Relaxed structures from a DFT study of these cases:
- (benzene)(1,3-cyclohexadiene)ruthenium adsorbed on bare TiN(100)
- the reaction Ru(C6H6)(chd) → Ru(chd)* + C6H6* (and then C6H6 leaves to the gas; Ru(C6H6)(chd) = (benzene)(1,3-cyclohexadiene)ruthenium) on bare TiN(100)

They can include metastable forms and reference structures, such as a clean host or a free molecule. Learned potentials proposed many of the starting structures, and made any amorphous part.

A slab (C12H14N52RuTi52), relaxed in r2SCAN+rVV10 with the first 52 atoms held:
131
Lattice="10.77 0 0 0 10.77 0 0 0 27.5" pbc="T T F"
N 0 0 6
Ti 2.071 0.414 6
N 4.142 0.828 6
Ti 6.214 1.243 6
N 8.285 1.657 6
Ti 10.356 2.071 6
N 1.657 2.485 6
Ti 3.728 2.9 6
N 5.799 3.314 6
Ti 7.87 3.728 6
N 9.942 4.142 6
Ti 1.243 4.557 6
N 3.314 4.971 6
Ti 5.385 5.385 6
N 7.456 5.799 6
Ti 9.527 6.214 6
N 0.828 6.628 6
Ti 2.9 7.042 6
N 4.971 7.456 6
Ti 7.042 7.87 6
N 9.113 8.285 6
Ti 0.414 8.699 6
N 2.485 9.113 6
Ti 4.557 9.527 6
N 6.628 9.942 6
Ti 8.699 10.356 6
Ti 0 0 8.112
N 2.071 0.414 8.112
Ti 4.142 0.828 8.112
N 6.214 1.243 8.112
Ti 8.285 1.657 8.112
N 10.356 2.071 8.112
Ti 1.657 2.485 8.112
N 3.728 2.9 8.112
Ti 5.799 3.314 8.112
N 7.87 3.728 8.112
Ti 9.942 4.142 8.112
N 1.243 4.557 8.112
Ti 3.314 4.971 8.112
N 5.385 5.385 8.112
Ti 7.456 5.799 8.112
N 9.527 6.214 8.112
Ti 0.828 6.628 8.112
N 2.9 7.042 8.112
Ti 4.971 7.456 8.112
N 7.042 7.87 8.112
Ti 9.113 8.285 8.112
N 0.414 8.699 8.112
Ti 2.485 9.113 8.112
N 4.557 9.527 8.112
Ti 6.628 9.942 8.112
N 8.699 10.356 8.112
N 0 0 10.239
Ti 2.07 0.411 10.233
N 4.142 0.828 10.242
Ti 6.215 1.242 10.227
N 8.285 1.657 10.242
Ti 10.357 2.071 10.228
N 1.657 2.486 10.243
Ti 3.727 2.898 10.227
N 5.799 3.314 10.242
Ti 7.871 3.73 10.226
N 9.942 4.143 10.243
Ti 1.241 4.561 10.231
N 3.313 4.971 10.243
Ti 5.383 5.386 10.226
N 7.456 5.8 10.242
Ti 9.531 6.218 10.235
N 0.828 6.627 10.24
Ti 2.894 7.044 10.234
N 4.97 7.456 10.243
Ti 7.045 7.872 10.23
N 9.113 8.285 10.24
Ti 0.414 8.696 10.219
N 2.486 9.113 10.239
Ti 4.555 9.527 10.229
N 6.628 9.941 10.243
Ti 8.701 10.353 10.233
Ti 4.143 0.827 12.238
Ti 8.286 1.657 12.238
Ti 1.656 2.485 12.239
Ti 5.799 3.314 12.237
Ti 9.943 4.141 12.237
Ti 3.313 4.97 12.237
Ti 7.454 5.8 12.236
Ti 4.97 7.457 12.238
Ti 9.12 8.288 12.247
Ti 2.479 9.114 12.243
Ti 6.628 9.94 12.239
Ti 0.001 10.766 12.239
Ti 0.827 6.635 12.254
N 0.414 8.7 12.326
N 2.072 0.417 12.392
N 6.213 1.243 12.394
N 10.355 2.072 12.398
N 3.729 2.899 12.394
N 7.87 3.728 12.394
N 1.243 4.554 12.4
N 5.385 5.384 12.394
N 9.523 6.21 12.384
N 2.905 7.04 12.386
N 7.04 7.87 12.4
N 4.558 9.528 12.4
N 8.697 10.358 12.392
H 1.386 6.14 15.221
H 9.674 6.477 15.239
C 0.968 7.139 15.221
C 10.333 7.335 15.234
H 2.895 8.142 15.337
C 1.822 8.284 15.284
C 9.782 8.643 15.285
H 8.708 8.776 15.347
C 1.286 9.593 15.308
C 10.648 9.77 15.369
H 1.947 10.449 15.368
H 10.227 10.768 15.448
Ru 0.425 8.372 16.993
H 9.033 7.21 18.387
H 2.85 8.361 18.452
C 10.067 7.476 18.599
C 1.808 8.106 18.635
H 10.72 5.45 18.79
H 2.182 6.01 18.819
C 10.317 8.859 18.872
C 0.928 9.205 18.891
H 9.541 9.613 18.946
H 1.255 10.235 18.977
C 0.1 6.402 19.305
C 1.588 6.775 19.325
H 10.487 6.264 20.324
H 1.966 6.825 20.355

A slab (C12H14N52RuTi52), relaxed in r2SCAN+rVV10 with the first 52 atoms held:
131
Lattice="10.77 0 0 0 10.77 0 0 0 27.5" pbc="T T F"
N 0 0 6
Ti 2.071 0.414 6
N 4.142 0.828 6
Ti 6.214 1.243 6
N 8.285 1.657 6
Ti 10.356 2.071 6
N 1.657 2.485 6
Ti 3.728 2.9 6
N 5.799 3.314 6
Ti 7.87 3.728 6
N 9.942 4.142 6
Ti 1.243 4.557 6
N 3.314 4.971 6
Ti 5.385 5.385 6
N 7.456 5.799 6
Ti 9.527 6.214 6
N 0.828 6.628 6
Ti 2.9 7.042 6
N 4.971 7.456 6
Ti 7.042 7.87 6
N 9.113 8.285 6
Ti 0.414 8.699 6
N 2.485 9.113 6
Ti 4.557 9.527 6
N 6.628 9.942 6
Ti 8.699 10.356 6
Ti 0 0 8.112
N 2.071 0.414 8.112
Ti 4.142 0.828 8.112
N 6.214 1.243 8.112
Ti 8.285 1.657 8.112
N 10.356 2.071 8.112
Ti 1.657 2.485 8.112
N 3.728 2.9 8.112
Ti 5.799 3.314 8.112
N 7.87 3.728 8.112
Ti 9.942 4.142 8.112
N 1.243 4.557 8.112
Ti 3.314 4.971 8.112
N 5.385 5.385 8.112
Ti 7.456 5.799 8.112
N 9.527 6.214 8.112
Ti 0.828 6.628 8.112
N 2.9 7.042 8.112
Ti 4.971 7.456 8.112
N 7.042 7.87 8.112
Ti 9.113 8.285 8.112
N 0.414 8.699 8.112
Ti 2.485 9.113 8.112
N 4.557 9.527 8.112
Ti 6.628 9.942 8.112
N 8.699 10.356 8.112
N 10.769 0 10.241
Ti 2.068 0.416 10.221
N 4.143 0.828 10.239
Ti 6.212 1.242 10.227
N 8.286 1.657 10.243
Ti 10.362 2.068 10.235
N 1.657 2.485 10.241
Ti 3.723 2.898 10.234
N 5.798 3.313 10.243
Ti 7.872 3.728 10.226
N 9.942 4.143 10.242
Ti 1.244 4.552 10.231
N 3.313 4.97 10.243
Ti 5.384 5.384 10.227
N 7.456 5.799 10.241
Ti 9.528 6.216 10.226
N 0.829 6.628 10.243
Ti 2.899 7.042 10.228
N 4.97 7.456 10.242
Ti 7.04 7.871 10.227
N 9.113 8.286 10.243
Ti 0.415 8.705 10.233
N 2.485 9.112 10.24
Ti 4.555 9.527 10.23
N 6.628 9.942 10.243
Ti 8.702 10.357 10.232
Ti 4.14 0.825 12.237
Ti 8.283 1.657 12.236
Ti 5.798 3.313 12.237
Ti 9.943 4.146 12.235
Ti 3.312 4.971 12.238
Ti 7.456 5.799 12.237
Ti 0.829 6.63 12.238
Ti 4.969 7.456 12.238
Ti 9.112 8.284 12.238
Ti 2.486 9.118 12.239
Ti 6.628 9.943 12.239
N 2.072 0.413 12.332
Ti 1.66 2.476 12.254
Ti 0.007 10.768 12.255
N 6.214 1.243 12.397
N 10.35 2.075 12.374
N 3.732 2.901 12.391
N 7.871 3.729 12.395
N 1.242 4.559 12.4
N 5.385 5.385 12.393
N 9.526 6.214 12.394
N 2.9 7.04 12.398
N 7.042 7.87 12.394
N 0.414 8.695 12.391
N 4.557 9.527 12.394
N 8.695 10.356 12.4
C 0.419 0.029 15.244
C 1.844 2.042 15.246
H 10.437 2.072 15.244
C 2.992 1.216 15.35
C 0.551 1.447 15.273
H 1.949 3.121 15.267
C 1.58 9.989 15.34
H 10.205 10.343 15.265
H 3.97 1.676 15.433
H 1.469 8.913 15.415
C 2.876 10.568 15.384
H 3.756 9.945 15.463
Ru 1.64 0.67 17.012
H 3.408 2.292 18.502
H 0.569 9.282 18.48
C 2.743 1.452 18.694
C 1.189 10.153 18.682
C 0.497 0.631 18.81
H 10.187 0.731 18.787
C 1.351 1.768 18.816
H 0.955 2.778 18.796
H 4.326 0.08 19.115
H 2.943 9.011 19.11
C 3.345 0.336 19.523
C 2.423 9.88 19.519
H 3.523 0.69 20.548
H 2.126 9.609 20.54

A slab (C12H14N52RuTi52), relaxed in r2SCAN+rVV10 with the first 52 atoms held:
131
Lattice="10.77 0 0 0 10.77 0 0 0 27.5" pbc="T T F"
N 0 0 6
Ti 2.071 0.414 6
N 4.142 0.828 6
Ti 6.214 1.243 6
N 8.285 1.657 6
Ti 10.356 2.071 6
N 1.657 2.485 6
Ti 3.728 2.9 6
N 5.799 3.314 6
Ti 7.87 3.728 6
N 9.942 4.142 6
Ti 1.243 4.557 6
N 3.314 4.971 6
Ti 5.385 5.385 6
N 7.456 5.799 6
Ti 9.527 6.214 6
N 0.828 6.628 6
Ti 2.9 7.042 6
N 4.971 7.456 6
Ti 7.042 7.87 6
N 9.113 8.285 6
Ti 0.414 8.699 6
N 2.485 9.113 6
Ti 4.557 9.527 6
N 6.628 9.942 6
Ti 8.699 10.356 6
Ti 0 0 8.112
N 2.071 0.414 8.112
Ti 4.142 0.828 8.112
N 6.214 1.243 8.112
Ti 8.285 1.657 8.112
N 10.356 2.071 8.112
Ti 1.657 2.485 8.112
N 3.728 2.9 8.112
Ti 5.799 3.314 8.112
N 7.87 3.728 8.112
Ti 9.942 4.142 8.112
N 1.243 4.557 8.112
Ti 3.314 4.971 8.112
N 5.385 5.385 8.112
Ti 7.456 5.799 8.112
N 9.527 6.214 8.112
Ti 0.828 6.628 8.112
N 2.9 7.042 8.112
Ti 4.971 7.456 8.112
N 7.042 7.87 8.112
Ti 9.113 8.285 8.112
N 0.414 8.699 8.112
Ti 2.485 9.113 8.112
N 4.557 9.527 8.112
Ti 6.628 9.942 8.112
N 8.699 10.356 8.112
Ti 2.061 0.401 10.226
N 4.144 0.828 10.242
Ti 6.235 1.236 10.239
N 8.285 1.652 10.239
Ti 10.342 2.055 10.23
N 1.657 2.485 10.238
Ti 3.737 2.897 10.217
N 5.803 3.312 10.237
Ti 7.872 3.714 10.227
N 9.94 4.141 10.234
Ti 1.242 4.564 10.214
N 3.313 4.974 10.233
Ti 5.385 5.387 10.219
N 7.457 5.798 10.242
Ti 9.533 6.222 10.227
Ti 2.884 7.058 10.24
N 4.967 7.459 10.241
Ti 7.038 7.88 10.221
Ti 4.562 9.531 10.229
N 6.629 9.942 10.245
Ti 8.704 10.352 10.217
N 0.823 6.635 10.255
N 9.114 8.282 10.27
Ti 0.402 8.707 10.253
N 2.48 9.118 10.271
N 0 10.767 10.279
Ti 4.152 0.837 12.233
Ti 1.665 2.483 12.224
Ti 5.804 3.316 12.229
Ti 9.937 4.137 12.22
Ti 3.324 4.967 12.22
Ti 7.454 5.794 12.233
Ti 4.968 7.455 12.233
Ti 8.294 1.635 12.303
N 10.384 2.094 12.341
Ti 0.823 6.608 12.298
Ti 9.077 8.275 12.336
N 0.408 8.71 12.307
Ti 2.497 9.149 12.306
Ti 6.638 9.941 12.277
N 8.696 10.345 12.273
Ti 10.741 0.033 12.372
N 2.083 0.44 12.367
N 6.192 1.251 12.351
N 3.733 2.904 12.384
N 7.871 3.727 12.398
N 1.246 4.554 12.367
N 5.382 5.384 12.388
N 9.511 6.192 12.36
N 2.909 7.036 12.354
N 7.037 7.856 12.388
N 4.55 9.529 12.413
H 1.431 5.92 14.294
Ru 0.257 8.664 14.375
C 7.993 1.037 14.759
C 9.364 1.132 14.809
H 7.389 1.939 14.759
H 9.828 2.111 14.805
H 3.028 7.891 14.784
C 1.13 6.773 14.908
H 6.275 10.448 14.857
C 7.361 10.524 14.907
C 10.214 10.764 15.129
H 9.873 6.152 15.203
C 2.057 7.817 15.262
C 8.109 9.455 15.324
H 0.348 0.29 15.648
C 10.639 6.832 15.571
H 7.614 8.524 15.587
C 9.517 9.579 15.614
C 1.575 8.717 16.235
H 2.159 9.621 16.397
H 9.778 9.193 16.589
C 10.612 7.088 17.062
H 9.599 7.354 17.379
C 0.85 8.183 17.452
H 0.073 6.15 17.581
H 0.357 9.004 17.981
H 1.589 7.788 18.16

A slab (C12H14N52RuTi52), relaxed in r2SCAN+rVV10 with the first 52 atoms held:
131
Lattice="10.77 0 0 0 10.77 0 0 0 27.5" pbc="T T F"
N 0 0 6
Ti 2.071 0.414 6
N 4.142 0.828 6
Ti 6.214 1.243 6
N 8.285 1.657 6
Ti 10.356 2.071 6
N 1.657 2.485 6
Ti 3.728 2.9 6
N 5.799 3.314 6
Ti 7.87 3.728 6
N 9.942 4.142 6
Ti 1.243 4.557 6
N 3.314 4.971 6
Ti 5.385 5.385 6
N 7.456 5.799 6
Ti 9.527 6.214 6
N 0.828 6.628 6
Ti 2.9 7.042 6
N 4.971 7.456 6
Ti 7.042 7.87 6
N 9.113 8.285 6
Ti 0.414 8.699 6
N 2.485 9.113 6
Ti 4.557 9.527 6
N 6.628 9.942 6
Ti 8.699 10.356 6
Ti 0 0 8.112
N 2.071 0.414 8.112
Ti 4.142 0.828 8.112
N 6.214 1.243 8.112
Ti 8.285 1.657 8.112
N 10.356 2.071 8.112
Ti 1.657 2.485 8.112
N 3.728 2.9 8.112
Ti 5.799 3.314 8.112
N 7.87 3.728 8.112
Ti 9.942 4.142 8.112
N 1.243 4.557 8.112
Ti 3.314 4.971 8.112
N 5.385 5.385 8.112
Ti 7.456 5.799 8.112
N 9.527 6.214 8.112
Ti 0.828 6.628 8.112
N 2.9 7.042 8.112
Ti 4.971 7.456 8.112
N 7.042 7.87 8.112
Ti 9.113 8.285 8.112
N 0.414 8.699 8.112
Ti 2.485 9.113 8.112
N 4.557 9.527 8.112
Ti 6.628 9.942 8.112
N 8.699 10.356 8.112
N 0 0.001 10.239
Ti 2.069 0.412 10.233
N 4.142 0.828 10.242
Ti 6.215 1.242 10.227
N 8.286 1.657 10.242
Ti 10.357 2.069 10.229
N 1.657 2.485 10.243
Ti 3.727 2.899 10.227
N 5.799 3.314 10.242
Ti 7.871 3.73 10.225
N 9.941 4.143 10.243
Ti 1.242 4.558 10.23
N 3.313 4.971 10.242
Ti 5.383 5.386 10.227
N 7.456 5.8 10.243
Ti 9.529 6.22 10.235
N 0.828 6.627 10.239
Ti 2.896 7.043 10.232
N 4.971 7.457 10.243
Ti 7.046 7.872 10.231
N 9.113 8.285 10.241
Ti 0.411 8.699 10.219
N 2.485 9.113 10.24
Ti 4.556 9.526 10.227
N 6.628 9.941 10.243
Ti 8.702 10.352 10.235
Ti 4.142 0.827 12.237
Ti 8.286 1.659 12.236
Ti 1.656 2.485 12.238
Ti 5.799 3.314 12.237
Ti 9.943 4.142 12.237
Ti 3.312 4.97 12.238
Ti 7.455 5.8 12.237
Ti 0.829 6.636 12.244
Ti 4.97 7.457 12.239
Ti 2.482 9.113 12.239
Ti 6.627 9.941 12.238
Ti 0.003 10.763 12.245
Ti 9.12 8.285 12.256
N 0.416 8.699 12.327
N 2.074 0.416 12.393
N 6.213 1.244 12.394
N 10.355 2.072 12.4
N 3.728 2.9 12.394
N 7.87 3.728 12.394
N 1.243 4.556 12.4
N 5.384 5.384 12.393
N 9.525 6.208 12.385
N 2.902 7.042 12.393
N 7.039 7.87 12.4
N 4.558 9.528 12.397
N 8.695 10.36 12.384
H 8.477 8.075 15.191
C 9.53 8.331 15.203
C 9.946 9.693 15.246
H 10.219 6.274 15.28
C 10.526 7.312 15.255
C 1.132 7.639 15.309
C 0.549 10.035 15.299
H 9.198 10.476 15.262
H 0.848 0.304 15.364
H 1.875 6.854 15.378
C 1.525 9.004 15.393
H 2.575 9.26 15.49
Ru 0.04 8.649 16.992
H 9.648 0.033 18.398
H 10.762 6.208 18.408
C 10.512 7.249 18.605
C 9.903 9.765 18.599
H 8.412 6.888 18.756
H 7.87 9.124 18.75
C 0.845 8.116 18.891
C 0.51 9.499 18.888
H 1.872 7.78 18.988
H 1.268 10.269 18.982
C 9.174 7.468 19.281
C 8.813 8.959 19.278
H 9.207 7.075 20.305
H 8.661 9.329 20.3

A slab (C12H14N52RuTi52), relaxed in r2SCAN+rVV10 with the first 52 atoms held:
131
Lattice="10.77 0 0 0 10.77 0 0 0 27.5" pbc="T T F"
N 0 0 6
Ti 2.071 0.414 6
N 4.142 0.828 6
Ti 6.214 1.243 6
N 8.285 1.657 6
Ti 10.356 2.071 6
N 1.657 2.485 6
Ti 3.728 2.9 6
N 5.799 3.314 6
Ti 7.87 3.728 6
N 9.942 4.142 6
Ti 1.243 4.557 6
N 3.314 4.971 6
Ti 5.385 5.385 6
N 7.456 5.799 6
Ti 9.527 6.214 6
N 0.828 6.628 6
Ti 2.9 7.042 6
N 4.971 7.456 6
Ti 7.042 7.87 6
N 9.113 8.285 6
Ti 0.414 8.699 6
N 2.485 9.113 6
Ti 4.557 9.527 6
N 6.628 9.942 6
Ti 8.699 10.356 6
Ti 0 0 8.112
N 2.071 0.414 8.112
Ti 4.142 0.828 8.112
N 6.214 1.243 8.112
Ti 8.285 1.657 8.112
N 10.356 2.071 8.112
Ti 1.657 2.485 8.112
N 3.728 2.9 8.112
Ti 5.799 3.314 8.112
N 7.87 3.728 8.112
Ti 9.942 4.142 8.112
N 1.243 4.557 8.112
Ti 3.314 4.971 8.112
N 5.385 5.385 8.112
Ti 7.456 5.799 8.112
N 9.527 6.214 8.112
Ti 0.828 6.628 8.112
N 2.9 7.042 8.112
Ti 4.971 7.456 8.112
N 7.042 7.87 8.112
Ti 9.113 8.285 8.112
N 0.414 8.699 8.112
Ti 2.485 9.113 8.112
N 4.557 9.527 8.112
Ti 6.628 9.942 8.112
N 8.699 10.356 8.112
N 0.001 0.001 10.24
Ti 2.068 0.414 10.229
N 4.142 0.828 10.239
Ti 6.215 1.242 10.227
N 8.286 1.656 10.244
Ti 10.359 2.066 10.234
N 1.657 2.485 10.237
Ti 3.727 2.898 10.229
N 5.799 3.313 10.242
Ti 7.872 3.726 10.228
N 9.942 4.141 10.242
Ti 1.243 4.554 10.226
N 3.313 4.971 10.242
Ti 5.384 5.385 10.227
N 7.455 5.799 10.241
Ti 9.526 6.214 10.225
N 0.828 6.628 10.241
Ti 2.899 7.044 10.23
N 4.969 7.457 10.243
Ti 7.039 7.871 10.226
N 9.112 8.285 10.241
Ti 0.416 8.704 10.23
N 2.485 9.114 10.241
Ti 4.552 9.529 10.231
N 6.627 9.942 10.243
Ti 8.704 10.357 10.234
Ti 4.143 0.829 12.239
Ti 8.285 1.657 12.24
Ti 1.657 2.486 12.239
Ti 5.799 3.313 12.237
Ti 9.942 4.141 12.238
Ti 3.313 4.971 12.237
Ti 7.455 5.798 12.237
Ti 0.827 6.624 12.233
Ti 4.97 7.457 12.239
Ti 9.109 8.282 12.234
Ti 2.485 9.116 12.246
Ti 6.625 9.942 12.239
Ti 0.006 0.001 12.256
N 2.077 0.419 12.357
N 6.215 1.244 12.395
N 10.356 2.074 12.391
N 3.73 2.902 12.387
N 7.87 3.728 12.395
N 1.242 4.558 12.393
N 5.384 5.385 12.395
N 9.526 6.212 12.394
N 2.897 7.041 12.4
N 7.04 7.869 12.394
N 0.41 8.69 12.37
N 4.557 9.528 12.396
N 8.696 10.353 12.4
H 1.896 2.433 14.631
H 3.728 1.03 14.739
H 10.324 10.189 14.695
H 1.623 8.684 14.871
C 0.497 10.561 15.095
C 1.646 9.719 15.205
C 1.903 1.869 15.584
C 3.136 0.968 15.671
C 0.637 1.061 15.743
H 10.496 1.65 15.835
C 2.728 10.306 15.936
H 3.546 9.637 16.195
H 1.932 2.643 16.356
H 3.809 1.306 16.462
Ru 0.927 10.201 17.143
H 10.373 7.548 17.658
H 8.827 9.511 17.842
C 10.714 8.469 18.114
C 9.835 9.573 18.232
H 1.949 7.73 18.51
C 1.269 8.565 18.612
C 10.314 0.023 18.755
H 9.669 0.893 18.759
C 0.876 0.136 19.248
C 1.727 9.782 19.175
H 2.757 9.867 19.497
H 1.236 1.074 19.648

A slab (C12H14N52RuTi52), relaxed in r2SCAN+rVV10 with the first 52 atoms held:
131
Lattice="10.77 0 0 0 10.77 0 0 0 27.5" pbc="T T F"
N 0 0 6
Ti 2.071 0.414 6
N 4.142 0.828 6
Ti 6.214 1.243 6
N 8.285 1.657 6
Ti 10.356 2.071 6
N 1.657 2.485 6
Ti 3.728 2.9 6
N 5.799 3.314 6
Ti 7.87 3.728 6
N 9.942 4.142 6
Ti 1.243 4.557 6
N 3.314 4.971 6
Ti 5.385 5.385 6
N 7.456 5.799 6
Ti 9.527 6.214 6
N 0.828 6.628 6
Ti 2.9 7.042 6
N 4.971 7.456 6
Ti 7.042 7.87 6
N 9.113 8.285 6
Ti 0.414 8.699 6
N 2.485 9.113 6
Ti 4.557 9.527 6
N 6.628 9.942 6
Ti 8.699 10.356 6
Ti 0 0 8.112
N 2.071 0.414 8.112
Ti 4.142 0.828 8.112
N 6.214 1.243 8.112
Ti 8.285 1.657 8.112
N 10.356 2.071 8.112
Ti 1.657 2.485 8.112
N 3.728 2.9 8.112
Ti 5.799 3.314 8.112
N 7.87 3.728 8.112
Ti 9.942 4.142 8.112
N 1.243 4.557 8.112
Ti 3.314 4.971 8.112
N 5.385 5.385 8.112
Ti 7.456 5.799 8.112
N 9.527 6.214 8.112
Ti 0.828 6.628 8.112
N 2.9 7.042 8.112
Ti 4.971 7.456 8.112
N 7.042 7.87 8.112
Ti 9.113 8.285 8.112
N 0.414 8.699 8.112
Ti 2.485 9.113 8.112
N 4.557 9.527 8.112
Ti 6.628 9.942 8.112
N 8.699 10.356 8.112
N -0.001 0.001 10.238
Ti 2.071 0.414 10.23
N 4.143 0.828 10.242
Ti 6.214 1.243 10.228
N 8.285 1.656 10.243
Ti 10.356 2.069 10.227
N 1.657 2.484 10.243
Ti 3.728 2.899 10.228
N 5.799 3.314 10.242
Ti 7.87 3.73 10.225
N 9.941 4.143 10.242
Ti 1.243 4.555 10.23
N 3.313 4.97 10.242
Ti 5.384 5.385 10.228
N 7.456 5.8 10.242
Ti 9.526 6.221 10.233
N 0.828 6.628 10.239
Ti 2.898 7.041 10.23
N 4.972 7.457 10.244
Ti 7.048 7.873 10.232
N 9.113 8.286 10.234
Ti 0.408 8.7 10.227
N 2.485 9.113 10.242
Ti 4.559 9.527 10.226
N 6.628 9.942 10.243
Ti 8.699 10.349 10.231
Ti 10.766 0.003 12.237
Ti 4.143 0.827 12.239
Ti 8.284 1.656 12.239
Ti 1.656 2.484 12.24
Ti 5.8 3.313 12.238
Ti 9.939 4.139 12.234
Ti 3.315 4.969 12.239
Ti 7.455 5.799 12.238
Ti 0.829 6.629 12.232
Ti 4.973 7.457 12.239
Ti 2.488 9.114 12.235
Ti 6.628 9.941 12.241
Ti 9.112 8.293 12.257
N 2.071 0.413 12.397
N 6.212 1.244 12.393
N 10.354 2.073 12.393
N 3.728 2.899 12.393
N 7.87 3.728 12.393
N 1.242 4.556 12.399
N 5.385 5.384 12.395
N 9.529 6.207 12.384
N 2.9 7.042 12.402
N 7.039 7.869 12.387
N 0.42 8.697 12.362
N 4.556 9.527 12.394
N 8.697 10.361 12.382
H 9.436 7.701 14.349
H 0.26 9.716 14.652
H 0.568 5.44 14.95
H 2.511 6.978 15.125
C 9.335 8.366 15.213
H 7.403 9.308 15.168
C 10.3 9.411 15.397
H 7.368 7.618 15.634
C 7.934 8.545 15.759
C 0.8 5.905 15.904
C 1.907 6.775 16.004
Ru 0.03 7.826 16.705
C 10.336 9.908 16.732
H 9.906 4.959 16.951
C 10.752 5.628 17.04
H 0.305 10.638 17.044
C 2.16 7.444 17.225
C 8.008 8.96 17.234
H 2.974 8.155 17.297
H 7.386 9.845 17.425
C 9.444 9.237 17.63
H 7.615 8.164 17.872
C 0.272 6.257 18.265
C 1.349 7.177 18.358
H 9.592 9.443 18.688
H 10.404 6.087 19.123
H 1.53 7.702 19.288

A slab (C12H14N52RuTi52), relaxed in r2SCAN+rVV10 with the first 52 atoms held:
131
Lattice="10.77 0 0 0 10.77 0 0 0 27.5" pbc="T T F"
N 0 0 6
Ti 2.071 0.414 6
N 4.142 0.828 6
Ti 6.214 1.243 6
N 8.285 1.657 6
Ti 10.356 2.071 6
N 1.657 2.485 6
Ti 3.728 2.9 6
N 5.799 3.314 6
Ti 7.87 3.728 6
N 9.942 4.142 6
Ti 1.243 4.557 6
N 3.314 4.971 6
Ti 5.385 5.385 6
N 7.456 5.799 6
Ti 9.527 6.214 6
N 0.828 6.628 6
Ti 2.9 7.042 6
N 4.971 7.456 6
Ti 7.042 7.87 6
N 9.113 8.285 6
Ti 0.414 8.699 6
N 2.485 9.113 6
Ti 4.557 9.527 6
N 6.628 9.942 6
Ti 8.699 10.356 6
Ti 0 0 8.112
N 2.071 0.414 8.112
Ti 4.142 0.828 8.112
N 6.214 1.243 8.112
Ti 8.285 1.657 8.112
N 10.356 2.071 8.112
Ti 1.657 2.485 8.112
N 3.728 2.9 8.112
Ti 5.799 3.314 8.112
N 7.87 3.728 8.112
Ti 9.942 4.142 8.112
N 1.243 4.557 8.112
Ti 3.314 4.971 8.112
N 5.385 5.385 8.112
Ti 7.456 5.799 8.112
N 9.527 6.214 8.112
Ti 0.828 6.628 8.112
N 2.9 7.042 8.112
Ti 4.971 7.456 8.112
N 7.042 7.87 8.112
Ti 9.113 8.285 8.112
N 0.414 8.699 8.112
Ti 2.485 9.113 8.112
N 4.557 9.527 8.112
Ti 6.628 9.942 8.112
N 8.699 10.356 8.112
Ti 2.057 0.396 10.232
N 4.141 0.83 10.24
Ti 6.217 1.25 10.227
N 8.286 1.657 10.24
Ti 10.354 2.073 10.227
N 1.658 2.485 10.242
Ti 3.733 2.898 10.224
N 5.8 3.315 10.236
Ti 7.871 3.733 10.215
N 9.942 4.143 10.243
Ti 1.238 4.558 10.222
N 3.316 4.972 10.242
Ti 5.393 5.38 10.23
N 7.458 5.801 10.241
Ti 9.527 6.215 10.232
Ti 2.895 7.052 10.225
N 4.972 7.455 10.241
Ti 7.043 7.866 10.225
Ti 4.552 9.531 10.216
N 6.628 9.944 10.244
Ti 8.709 10.355 10.225
N 10.766 0.001 10.27
N 0.829 6.623 10.26
N 9.108 8.284 10.259
Ti 0.413 8.697 10.275
N 2.486 9.111 10.27
Ti 4.146 0.842 12.233
Ti 8.273 1.667 12.239
Ti 1.663 2.497 12.234
Ti 5.808 3.315 12.24
Ti 3.328 4.966 12.233
Ti 4.983 7.449 12.233
Ti 6.624 9.954 12.235
N 2.101 0.46 12.317
N 7.869 3.728 12.323
Ti 9.921 4.141 12.26
Ti 7.457 5.778 12.261
Ti 0.838 6.567 12.293
Ti 9.05 8.272 12.29
N 0.4 8.681 12.261
Ti 10.749 0.03 12.352
N 6.214 1.244 12.395
N 10.357 2.065 12.389
N 3.73 2.898 12.392
N 1.247 4.554 12.408
N 5.379 5.382 12.383
N 9.522 6.205 12.352
N 2.928 7.021 12.354
N 7.035 7.873 12.41
Ti 2.522 9.106 12.36
N 4.555 9.529 12.391
N 8.67 10.37 12.359
Ru 0.618 8.956 14.135
H 3.314 0.235 14.886
H 1.355 1.423 14.897
H 8.39 6.593 15.146
C 9.382 4.684 15.201
H 10.373 5.128 15.173
C 8.255 5.516 15.187
H 10.097 2.66 15.323
C 9.226 3.305 15.293
C 6.827 3.574 15.346
C 6.982 4.961 15.261
H 6.109 5.603 15.269
H 3.241 8.542 15.253
H 9.951 0.301 15.448
C 7.946 2.749 15.363
H 5.833 3.143 15.424
C 2.359 9.158 15.425
H 7.824 1.673 15.453
C 0.134 10.549 15.536
C 1.346 0.676 15.705
C 2.647 10.628 15.674
C 1.291 8.534 16.151
C 0.093 9.289 16.216
H 1.335 7.515 16.516
H 1.269 1.245 16.642
H 9.954 8.866 16.627
H 3.198 10.744 16.616
